Relaxed structures: Pt3In2 with Cu on 5 of 12 Pt sites and Zn on 4 of 8 In sites

The cell and atoms relaxed within their starting symmetry. The learned potential PET-MAD chose the sites of any additives.

The crystal (Cu5In4Pt7Zn4), relaxed in r2SCAN:
20
Lattice="5.3644 -0.118 -0.014 -2.7842 4.8215 -0.0048 -0.0332 -0.0342 12.9264" pbc="T T T"
Cu 0.06 1.602 1.12
Cu 1.37 3.999 1.139
Pt -1.313 4.058 1.226
In 2.739 1.592 1.264
Zn 0.139 0.057 3.217
Zn 0.018 3.221 3.206
Pt 0.1 1.638 5.213
In 2.781 1.594 5.167
Cu 1.384 4 5.319
Pt -1.301 4.072 5.252
Cu 1.164 0.664 7.593
Pt 3.85 0.591 7.66
Pt 2.447 3.023 7.654
In -0.233 3.066 7.723
Zn 2.578 1.481 9.699
Zn 2.371 4.575 9.688
In -0.217 3.114 11.631
Pt 2.456 3.036 11.735
Pt 3.896 0.63 11.764
Cu 1.178 0.679 11.807
